Relaxed structures: Ge0.90625Sn0.09375/Ge0.9375Sn0.0625 on Ge0.90625Sn0.09375(001)

Each layer is strained to the substrate's lattice, and an alloy is one quasirandom cell.

Bulk Ge0.9375Sn0.0625, strained in its (001) plane (Ge0.9375Sn0.0625), relaxed in r2SCAN+rVV10:
{"group": "C2", "cell": {"a": 11.466, "b": 11.466, "c": 11.385, "beta": 90.0}, "sites": [["Ge", "2a", 0, 0.252, 0], ["Ge", "2a", 0, 0.7502, 0], ["Ge", "2b", 0, 0.2504, 0.5], ["Ge", "2b", 0, 0.7385, 0.5], ["Ge", "4c", 0.0011, 0.4987, 0.7519], ["Ge", "4c", 0.0055, 0.0053, 0.7564], ["Ge", "4c", 0.1232, 0.3752, 0.3729], ["Ge", "4c", 0.1233, 0.3749, 0.8771], ["Ge", "4c", 0.1247, 0.1269, 0.1232], ["Ge", "4c", 0.1249, 0.623, 0.1228], ["Ge", "4c", 0.1252, 0.1273, 0.6279], ["Ge", "4c", 0.1253, 0.6226, 0.6264], ["Ge", "4c", 0.1269, 0.8752, 0.8769], ["Ge", "4c", 0.2442, 0.2458, 0.7587], ["Ge", "4c", 0.245, 0.5053, 0.4928], ["Ge", "4c", 0.2491, 0.4991, 0.998], ["Ge", "4c", 0.2499, 0.25, 0.2501], ["Sn", "4c", 0.1266, 0.8751, 0.3734]]}

A superlattice of the two layers (91 Ge and 5 Sn atoms), relaxed in r2SCAN:
96
Lattice="8.1077 0 0 0 8.1077 0 0 0 34.3038" pbc="T T T"
Ge 4.061 4.055 0.723
Ge 8.102 4.061 0.749
Ge 4.074 8.105 0.714
Ge 8.088 8.099 0.74
Ge 2.036 0 2.094
Ge 2.036 4.052 2.138
Ge 6.073 4.06 2.163
Ge 6.073 8.099 2.169
Ge 2.04 2 3.525
Ge 2.033 6.105 3.507
Ge 6.07 2.026 3.574
Ge 6.074 6.078 3.596
Ge 0.024 2.006 4.936
Ge 4.032 2.007 4.989
Ge 0.045 6.095 4.952
Ge 4.007 6.094 4.966
Ge 0.106 4.039 6.307
Ge 0.022 0.007 6.388
Ge 3.942 4.064 6.352
Ge 4.034 8.089 6.431
Sn 6.098 4.117 7.786
Ge 6.103 8.055 7.79
Ge 2.007 0.017 7.868
Ge 2.002 4.032 7.858
Ge 1.944 6.079 9.243
Ge 2.02 2.025 9.346
Ge 6.181 6.177 9.323
Sn 6.073 1.946 9.432
Ge 0.032 6.104 10.786
Sn 4.039 6.099 10.789
Ge 0.107 2.016 10.884
Ge 3.936 2.011 10.898
Ge 0.023 4.076 12.24
Ge 4.033 3.991 12.323
Ge 0.049 8.095 12.272
Ge 4.005 0.064 12.359
Ge 6.099 0.02 13.669
Ge 6.1 4.036 13.674
Ge 2.008 4.064 13.72
Ge 2.006 8.102 13.765
Ge 2 2.038 15.139
Ge 6.107 2.024 15.109
Ge 2.022 6.073 15.147
Ge 6.083 6.086 15.071
Ge 4.063 2.028 16.507
Ge 4.072 6.081 16.512
Ge 8.087 6.081 16.525
Ge 8.097 2.028 16.556
Ge 4.073 4.056 17.916
Ge 8.087 4.062 17.942
Ge 4.061 8.106 17.926
Ge 8.1 8.101 17.952
Ge 2.034 4.061 19.3
Ge 2.035 8.101 19.345
Ge 6.072 4.058 19.366
Ge 6.072 8.104 19.361
Ge 2.039 2.052 20.716
Ge 2.032 6.055 20.739
Ge 6.069 2.026 20.767
Ge 6.073 6.082 20.784
Ge 0.021 2.043 22.122
Ge 4.032 2.043 22.173
Ge 0.019 6.062 22.167
Ge 4.032 6.062 22.182
Ge 0.084 0.024 23.506
Ge 3.962 0.001 23.549
Ge 0.003 4.025 23.587
Ge 4.051 4.05 23.631
Ge 2.002 0.021 25.016
Sn 6.096 0.016 25.032
Ge 2.007 4.036 25.026
Ge 6.102 4.027 25.035
Ge 1.941 6.083 26.394
Ge 2.023 2.03 26.484
Ge 6.178 5.983 26.485
Ge 6.079 2.112 26.571
Ge 0.018 2.045 27.941
Ge 0.029 6.061 27.931
Sn 4.035 6.065 27.936
Ge 4.032 2.051 27.952
Ge 0.004 0.001 29.34
Ge 4.053 0.089 29.421
Ge 0.032 4.052 29.375
Ge 4.026 3.971 29.462
Ge 2.01 0.019 30.8
Ge 6.101 0.019 30.791
Ge 2.008 4.034 30.85
Ge 6.102 4.036 30.788
Ge 6.109 2.031 32.218
Ge 2.025 6.09 32.213
Ge 6.084 6.078 32.184
Ge 2.001 2.016 32.253
Ge 4.068 2.025 33.613
Ge 4.064 6.081 33.608
Ge 8.098 6.081 33.62
Ge 8.095 2.025 33.664
